Relaxed point defects in Bi2TeO5 (Aem2)

Each is one defect in a periodic cell, named by the atoms that it adds and removes. Nearby atoms may have rearranged, and its site needn't be the most stable one. Unless it was free, the lattice is the bulk crystal's, which may come from another functional.

P in place of one Te atom (Bi24O60PTe11, charge -1), loosely relaxed in r2SCAN+rVV10:
96
Lattice="-11.5418 0 0 0 8.2209 8.2457 0 8.2209 -8.2457" pbc="T T T"
O -8.732 8.891 -7.53
O -11.514 8.235 -6.857
Te -4.19 9.619 -5.819
Te -7.375 6.907 -5.693
Bi -1.199 6.873 -5.691
Bi -10.197 9.671 -5.709
O -9.078 7.234 -5.024
O -2.638 9.074 -4.931
O -4.809 10.906 -4.619
O -11.383 5.545 -4.399
O -6.645 5.758 -4.387
O -0.15 10.893 -4.439
O -3.425 5.569 -4.088
O -0.023 8.206 -4.1
O -8.053 10.746 -3.994
O -9.164 3.911 -3.592
O -2.36 12.621 -3.6
Te -4.287 6.902 -3.075
Bi -10.235 6.9 -2.954
Bi -7.218 4.065 -2.891
Bi -1.249 9.587 -2.948
P -7.534 9.659 -2.889
Bi -4.314 12.419 -2.92
Bi -1.309 4.141 -2.835
Bi -10.167 12.294 -2.822
O -8.938 9.156 -2.309
O -2.743 7.482 -2.178
O -4.977 2.456 -1.698
O -0.141 2.688 -1.695
O -0.104 5.562 -1.712
O -5.046 5.86 -1.702
O -6.873 10.546 -1.735
O -11.394 10.897 -1.678
O -11.401 13.753 -1.732
O -6.472 14.067 -1.736
O -8.129 5.589 -1.388
O -0.023 8.214 -1.396
O -3.412 10.847 -1.362
O -3.373 13.879 -1.328
O -8.161 2.588 -1.24
O -2.388 4.427 -0.889
O -9.171 12.599 -0.863
Bi -1.307 6.727 -0.259
Te -7.27 6.88 -0.32
Te -4.296 9.543 -0.341
Bi -10.264 9.557 -0.252
Bi -10.204 14.948 -0.253
Te -7.254 1.294 -0.236
Bi -1.195 1.286 -0.188
Bi -4.319 4.157 -0.155
Bi -7.199 12.319 -0.236
Te -4.212 15.142 -0.231
Bi -10.181 4.079 -0.053
Bi -1.314 12.317 -0.076
O -8.856 7.444 0.515
O -2.799 8.941 0.595
O -2.651 15.693 0.632
O -11.37 2.63 1.032
O -6.584 5.775 1.037
O -5.065 10.623 1.001
O -0.104 10.889 1.028
O -6.456 2.358 1.099
O -11.399 5.516 1.066
O -0.147 13.765 1.054
O -4.907 14.025 1.108
O -3.321 2.558 1.224
O -0.011 8.228 1.338
O -8.024 13.849 1.347
O -8.162 10.877 1.376
O -3.406 5.608 1.472
O -9.145 3.751 1.913
O -2.376 12.125 1.88
Te -7.312 9.554 2.398
Bi -10.304 6.912 2.528
Te -4.277 6.93 2.476
Bi -1.287 9.662 2.49
Bi -4.318 12.28 2.587
Bi -7.217 3.951 2.703
Bi -1.319 4.119 2.687
Bi -10.183 12.356 2.696
O -8.859 8.996 3.291
O -2.764 7.534 3.382
O -0.113 5.566 3.768
O -5.042 5.889 3.848
O -6.532 10.587 3.764
O -11.416 10.902 3.765
O -11.533 8.225 4.083
O -8.177 5.569 4.188
O -3.369 10.781 4.175
Te -7.287 6.894 5.174
Te -4.258 9.525 5.242
Bi -1.271 6.784 5.257
Bi -10.282 9.643 5.255
O -8.785 7.488 6.126
O -2.766 8.916 6.173
O -11.478 8.198 6.854

P in place of one Te atom (Bi24O60PTe11, charge +1), loosely relaxed in r2SCAN+rVV10:
96
Lattice="-11.5418 0 0 0 8.2209 8.2457 0 8.2209 -8.2457" pbc="T T T"
O -2.829 7.51 -7.52
O -0.011 8.247 -6.902
Te -7.414 6.823 -5.896
Te -4.193 9.61 -5.837
Bi -1.265 6.892 -5.679
Bi -10.222 9.657 -5.746
O -9.118 7.108 -5.218
O -2.634 9.09 -4.943
O -4.795 10.931 -4.659
O -6.649 5.793 -4.531
O -11.471 5.525 -4.403
O -0.118 10.939 -4.428
O -3.425 5.647 -4.113
O -0.003 8.196 -4.142
O -8.015 10.747 -3.855
O -9.215 4.293 -3.556
O -2.328 12.588 -3.598
Te -4.292 6.936 -3.054
Bi -10.227 6.752 -3.024
Bi -10.349 12.331 -3.033
Bi -7.245 4.185 -2.887
Bi -1.226 9.545 -2.923
Bi -4.286 12.351 -2.938
Bi -1.325 4.125 -2.824
P -7.803 10.377 -2.369
O -2.745 7.496 -2.158
O -8.481 9.054 -2.055
O -6.347 10.468 -1.88
O -4.958 2.463 -1.665
O -0.175 2.674 -1.672
O -0.078 5.545 -1.72
O -5.057 5.846 -1.731
O -11.354 10.888 -1.718
O -11.334 13.707 -1.659
O -6.532 13.984 -1.719
O -8.539 11.519 -1.503
O -0.01 8.203 -1.402
O -3.323 10.793 -1.355
O -8.16 2.675 -1.325
O -8.156 5.664 -1.339
O -3.347 13.898 -1.332
O -2.369 4.41 -0.855
Te -7.306 1.36 -0.301
Bi -1.295 6.722 -0.262
Te -4.246 9.52 -0.329
Te -4.284 15.116 -0.27
Bi -1.278 1.349 -0.191
Bi -4.316 4.165 -0.15
Te -7.291 6.9 -0.221
Bi -10.31 9.54 -0.207
Bi -10.307 15.116 -0.186
Bi -6.859 12.26 -0.091
Bi -1.321 12.335 -0.074
Bi -10.191 4.077 -0.017
O -8.862 0.783 0.578
O -8.864 7.465 0.62
O -2.801 8.934 0.699
O -5.058 10.703 0.932
O -0.122 10.893 1.031
O -5.033 13.891 0.971
O -6.527 2.391 1.061
O -11.424 2.644 1.065
O -11.407 5.527 1.084
O -6.639 5.727 1.107
O -0.162 13.795 1.074
O -3.321 2.538 1.194
O -8.05 13.72 1.156
O -0.02 8.24 1.357
O -8.044 10.904 1.362
O -3.393 5.605 1.498
O -2.36 12.216 1.913
O -9.18 3.772 1.972
Bi -10.303 6.925 2.543
Te -4.252 6.912 2.529
Te -7.339 9.565 2.474
Bi -1.297 9.65 2.517
Bi -1.37 4.122 2.649
Bi -4.286 12.301 2.648
Bi -7.217 4.011 2.682
Bi -10.226 12.36 2.719
O -8.973 9.108 3.245
O -2.719 7.494 3.428
O -0.131 5.539 3.791
O -11.414 10.912 3.819
O -5.022 5.855 3.884
O -6.624 10.615 3.854
O -8.189 5.595 4.132
O -0.03 8.214 4.113
O -3.382 10.781 4.179
Te -7.312 6.857 5.21
Bi -1.329 6.766 5.279
Te -4.275 9.532 5.261
Bi -10.329 9.589 5.294
O -8.839 7.452 6.107
O -2.761 8.902 6.151
O -0.005 8.21 6.862

P in place of one Te atom (Bi24O60PTe11, atomic moments summing to 0.6 μB), loosely relaxed in r2SCAN+rVV10:
96
Lattice="-11.5418 0 0 0 8.2209 8.2457 0 8.2209 -8.2457" pbc="T T T"
O -8.723 8.9 -7.55
O -11.518 8.236 -6.866
Te -4.176 9.61 -5.829
Te -7.35 6.926 -5.713
Bi -1.218 6.884 -5.7
Bi -10.215 9.657 -5.728
O -9.022 7.3 -5.007
O -2.621 9.057 -4.95
O -4.815 10.849 -4.588
O -11.389 5.547 -4.416
O -6.635 5.802 -4.385
O -0.142 10.896 -4.442
O -3.436 5.578 -4.095
O -0.006 8.211 -4.112
O -8.004 10.676 -4.039
O -9.176 3.963 -3.602
O -2.358 12.595 -3.599
Te -4.277 6.903 -3.064
Bi -10.266 6.844 -2.97
Bi -1.242 9.587 -2.955
Bi -7.228 4.072 -2.9
Bi -4.31 12.402 -2.926
Bi -1.327 4.128 -2.846
P -7.557 9.799 -2.838
Bi -10.207 12.335 -2.835
O -2.72 7.47 -2.186
O -8.763 9.066 -2.248
O -6.731 10.567 -1.8
O -4.977 2.466 -1.701
O -0.165 2.676 -1.706
O -0.114 5.549 -1.724
O -5.042 5.868 -1.692
O -11.37 10.886 -1.689
O -11.414 13.75 -1.73
O -6.492 14.098 -1.71
O -8.145 5.595 -1.385
O -0.021 8.209 -1.401
O -8.171 2.596 -1.27
O -3.389 10.843 -1.339
O -3.378 13.875 -1.326
O -2.381 4.423 -0.891
O -9.145 12.605 -0.886
Te -7.252 1.31 -0.265
Bi -1.321 6.714 -0.268
Te -7.296 6.867 -0.3
Te -4.282 9.541 -0.325
Bi -10.227 14.963 -0.257
Bi -1.215 1.298 -0.197
Bi -4.313 4.154 -0.162
Bi -10.326 9.546 -0.185
Bi -7.2 12.415 -0.172
Te -4.226 15.139 -0.24
Bi -10.192 4.087 -0.059
Bi -1.343 12.323 -0.082
O -8.868 7.426 0.543
O -2.8 8.913 0.618
O -2.674 15.688 0.641
O -11.378 2.635 1.026
O -6.61 5.739 1.048
O -5.062 10.617 1.012
O -0.131 10.88 1.02
O -0.165 13.767 1.047
O -6.455 2.392 1.058
O -11.405 5.523 1.069
O -4.947 14.011 1.084
O -3.313 2.578 1.24
O -0.012 8.241 1.344
O -8.161 10.902 1.376
O -8.038 13.857 1.353
O -3.397 5.621 1.464
O -9.132 3.795 1.892
O -2.387 12.105 1.876
Te -7.324 9.571 2.4
Bi -10.31 6.909 2.538
Te -4.275 6.929 2.479
Bi -1.316 9.663 2.503
Bi -7.187 4.031 2.602
Bi -4.328 12.271 2.586
Bi -1.317 4.117 2.682
Bi -10.199 12.342 2.685
O -8.88 9.02 3.282
O -2.773 7.538 3.397
O -0.111 5.558 3.788
O -5.041 5.862 3.833
O -6.542 10.606 3.763
O -11.428 10.906 3.763
O -0.014 8.226 4.083
O -8.157 5.555 4.17
O -3.372 10.781 4.174
Te -7.306 6.894 5.173
Te -4.268 9.526 5.241
Bi -1.294 6.794 5.258
Bi -10.298 9.632 5.252
O -8.832 7.47 6.089
O -2.778 8.912 6.173
O -11.504 8.19 6.85

P in place of one Te atom (Bi24O60PTe11, charge +1), loosely relaxed in HSE06:
96
Lattice="-11.5418 0 0 0 8.2209 8.2457 0 8.2209 -8.2457" pbc="T T T"
O -2.882 7.512 -7.484
O -0.009 8.247 -6.89
Te -7.395 6.81 -5.859
Bi -10.243 9.64 -5.773
Te -4.195 9.618 -5.821
Bi -1.26 6.897 -5.709
O -9.056 7.159 -5.136
O -2.671 9.075 -4.91
O -4.789 10.947 -4.664
O -11.437 5.55 -4.456
O -6.63 5.76 -4.521
O -0.146 10.93 -4.465
O -3.433 5.653 -4.108
O -0.001 8.201 -4.132
O -8.018 10.725 -3.835
O -9.202 4.279 -3.584
O -2.341 12.566 -3.627
Bi -10.326 12.312 -3.058
Bi -10.251 6.761 -3.047
Te -4.295 6.916 -3.031
Bi -7.254 4.176 -2.879
Bi -1.214 9.554 -2.944
Bi -4.283 12.344 -2.948
Bi -1.362 4.128 -2.817
P -7.803 10.393 -2.352
O -2.783 7.498 -2.117
O -8.449 9.064 -1.999
O -6.35 10.52 -1.88
O -0.129 5.565 -1.769
O -11.306 10.854 -1.787
O -4.957 2.497 -1.681
O -0.245 2.633 -1.743
O -5.054 5.817 -1.726
O -11.271 13.72 -1.719
O -6.539 13.966 -1.693
O -8.547 11.532 -1.506
O -0.019 8.21 -1.385
O -8.16 2.647 -1.309
O -8.158 5.678 -1.321
O -3.322 10.773 -1.344
O -3.349 13.904 -1.318
O -2.388 4.38 -0.886
Te -7.3 1.362 -0.273
Bi -1.266 6.733 -0.282
Te -4.263 9.54 -0.314
Te -4.293 15.095 -0.257
Bi -1.268 1.353 -0.217
Bi -4.31 4.152 -0.154
Te -7.285 6.887 -0.201
Bi -10.311 9.558 -0.237
Bi -10.319 15.096 -0.224
Bi -6.883 12.263 -0.072
Bi -1.362 12.34 -0.071
Bi -10.158 4.083 0.002
O -8.806 0.746 0.635
O -8.812 7.503 0.663
O -2.866 8.929 0.744
O -5.072 10.726 0.923
O -11.379 2.623 1.005
O -11.346 5.563 1.035
O -0.172 10.872 0.968
O -0.223 13.826 1.012
O -5.037 13.869 0.974
O -6.535 2.409 1.071
O -6.644 5.711 1.117
O -3.331 2.518 1.199
O -8.048 13.734 1.189
O -0.01 8.247 1.365
O -8.066 10.879 1.375
O -3.384 5.605 1.514
O -9.164 3.81 1.944
O -2.382 12.212 1.872
Bi -10.303 6.933 2.518
Te -4.244 6.893 2.546
Te -7.336 9.58 2.498
Bi -1.284 9.654 2.477
Bi -4.283 12.302 2.644
Bi -7.219 4.029 2.668
Bi -1.382 4.126 2.673
Bi -10.206 12.362 2.737
O -8.924 9.071 3.306
O -2.754 7.501 3.472
O -0.154 5.553 3.75
O -6.619 10.661 3.837
O -11.374 10.891 3.763
O -5.014 5.829 3.881
O -0.032 8.211 4.126
O -8.167 5.613 4.157
O -3.383 10.767 4.18
Te -7.292 6.85 5.244
Bi -1.299 6.767 5.254
Te -4.28 9.548 5.272
Bi -10.349 9.593 5.271
O -8.778 7.476 6.165
O -2.819 8.889 6.201
O -0.007 8.202 6.872

P in place of one Te atom (Bi24O60PTe11, atomic moments summing to 0.6 μB), loosely relaxed in HSE06:
96
Lattice="-11.5418 0 0 0 8.2209 8.2457 0 8.2209 -8.2457" pbc="T T T"
O -8.685 8.9 -7.512
O -11.54 8.245 -6.861
Bi -10.242 9.642 -5.758
Te -4.193 9.608 -5.803
Te -7.339 6.906 -5.725
Bi -1.227 6.879 -5.727
O -8.964 7.328 -4.965
O -2.682 9.026 -4.894
O -4.821 10.867 -4.59
O -11.36 5.569 -4.472
O -0.176 10.885 -4.494
O -6.625 5.777 -4.411
O -3.438 5.592 -4.073
O -0.009 8.211 -4.11
O -8.018 10.641 -4.024
O -9.17 4.027 -3.624
O -2.362 12.545 -3.619
Bi -10.277 6.838 -3.005
Te -4.283 6.885 -3.028
Bi -1.227 9.599 -2.98
Bi -7.233 4.101 -2.902
Bi -4.302 12.385 -2.93
Bi -1.37 4.126 -2.841
P -7.522 9.8 -2.838
Bi -10.169 12.332 -2.828
O -8.672 9.028 -2.197
O -2.77 7.481 -2.123
O -0.235 2.636 -1.783
O -0.165 5.573 -1.786
O -6.696 10.608 -1.827
O -11.311 10.852 -1.76
O -11.365 13.777 -1.795
O -4.969 2.499 -1.707
O -5.043 5.826 -1.684
O -6.492 14.06 -1.683
O -8.138 5.617 -1.36
O -0.024 8.21 -1.381
O -8.166 2.591 -1.261
O -3.384 10.818 -1.324
O -3.376 13.884 -1.309
O -2.392 4.363 -0.917
O -9.138 12.548 -0.916
Bi -1.292 6.728 -0.296
Te -7.28 6.86 -0.266
Te -4.281 9.548 -0.299
Bi -10.258 14.976 -0.288
Te -7.252 1.333 -0.244
Bi -1.221 1.321 -0.222
Bi -4.302 4.136 -0.16
Bi -10.334 9.559 -0.209
Bi -7.217 12.391 -0.165
Te -4.241 15.122 -0.227
Bi -1.384 12.328 -0.077
Bi -10.149 4.094 -0.047
O -8.809 7.465 0.595
O -2.843 8.895 0.672
O -2.743 15.729 0.687
O -0.199 10.843 0.946
O -11.321 2.611 0.96
O -11.346 5.554 1.01
O -5.059 10.64 1.012
O -0.22 13.795 0.992
O -6.463 2.425 1.062
O -6.606 5.724 1.069
O -4.945 13.987 1.088
O -3.325 2.536 1.253
O -8.05 13.86 1.346
O -11.534 8.251 1.36
O -8.169 10.876 1.402
O -3.392 5.619 1.483
O -2.401 12.153 1.844
O -9.122 3.881 1.87
Te -7.317 9.585 2.441
Bi -10.313 6.894 2.513
Te -4.269 6.905 2.501
Bi -1.297 9.649 2.475
Bi -7.192 4.045 2.603
Bi -4.323 12.281 2.582
Bi -1.352 4.125 2.696
Bi -10.178 12.347 2.702
O -8.828 8.993 3.346
O -2.807 7.546 3.439
O -0.179 5.602 3.717
O -11.382 10.881 3.705
O -5.029 5.836 3.843
O -6.552 10.65 3.775
O -0.009 8.223 4.103
O -8.146 5.562 4.21
O -3.375 10.763 4.165
Bi -1.282 6.807 5.235
Te -7.293 6.874 5.221
Bi -10.318 9.63 5.237
Te -4.273 9.548 5.254
O -8.783 7.481 6.152
O -2.824 8.906 6.207
O -11.513 8.194 6.865

P in place of one Te atom (Bi24O60PTe11, charge -1), relaxed in HSE06:
96
Lattice="-11.5418 0 0 0 8.2209 8.2457 0 8.2209 -8.2457" pbc="T T T"
O -8.693 8.887 -7.49
O -11.536 8.247 -6.848
Te -4.211 9.617 -5.793
Te -7.352 6.894 -5.696
Bi -1.2 6.868 -5.717
Bi -10.225 9.657 -5.74
O -9.005 7.283 -4.965
O -2.701 9.044 -4.877
O -4.809 10.93 -4.623
O -11.348 5.564 -4.452
O -0.185 10.882 -4.486
O -6.637 5.742 -4.393
O -3.431 5.576 -4.066
O -0.022 8.206 -4.103
O -8.075 10.743 -3.999
O -9.157 3.965 -3.61
O -2.362 12.566 -3.616
Bi -10.246 6.891 -2.987
Te -4.289 6.879 -3.038
Bi -1.239 9.596 -2.976
Bi -7.222 4.09 -2.892
P -7.524 9.687 -2.892
Bi -4.302 12.402 -2.919
Bi -1.347 4.138 -2.824
Bi -10.139 12.293 -2.827
O -8.896 9.169 -2.27
O -2.782 7.484 -2.122
O -0.206 2.647 -1.77
O -0.15 5.583 -1.769
O -6.861 10.61 -1.762
O -11.339 13.791 -1.811
O -4.971 2.487 -1.702
O -5.042 5.82 -1.688
O -11.36 10.885 -1.733
O -6.468 14.031 -1.713
O -8.13 5.611 -1.375
O -0.016 8.219 -1.385
O -3.395 10.815 -1.348
O -3.376 13.887 -1.309
O -8.157 2.577 -1.228
O -2.395 4.364 -0.908
O -9.168 12.561 -0.894
Bi -1.27 6.74 -0.282
Te -7.26 6.865 -0.29
Te -4.292 9.547 -0.318
Bi -10.264 9.575 -0.29
Bi -10.22 14.953 -0.293
Te -7.253 1.31 -0.215
Bi -1.201 1.302 -0.211
Bi -4.307 4.136 -0.151
Bi -7.214 12.298 -0.235
Te -4.223 15.126 -0.213
Bi -1.35 12.318 -0.066
Bi -10.134 4.081 -0.035
O -8.807 7.48 0.552
O -2.847 8.908 0.652
O -2.707 15.729 0.671
O -11.319 2.606 0.97
O -11.337 5.542 1.01
O -6.596 5.752 1.049
O -5.06 10.647 0.991
O -0.169 10.855 0.963
O -0.189 13.788 1.002
O -6.465 2.382 1.107
O -4.901 14.005 1.12
O -3.337 2.509 1.234
O -0.003 8.226 1.355
O -8.167 10.85 1.393
O -8.029 13.863 1.355
O -3.4 5.605 1.494
O -9.138 3.819 1.895
O -2.391 12.154 1.85
Te -7.302 9.568 2.434
Bi -10.305 6.901 2.501
Te -4.278 6.902 2.502
Bi -1.269 9.653 2.457
Bi -4.313 12.286 2.585
Bi -7.224 3.955 2.71
Bi -1.355 4.125 2.7
Bi -10.157 12.354 2.711
O -2.812 7.54 3.433
O -8.801 8.968 3.352
O -0.185 5.612 3.695
O -11.364 10.873 3.705
O -6.537 10.634 3.765
O -5.034 5.853 3.861
O -11.524 8.221 4.106
O -8.17 5.575 4.225
O -3.369 10.763 4.174
Bi -1.255 6.803 5.235
Te -7.272 6.87 5.217
Bi -10.298 9.642 5.24
Te -4.266 9.543 5.255
O -8.73 7.497 6.186
O -2.819 8.904 6.213
O -11.484 8.197 6.87
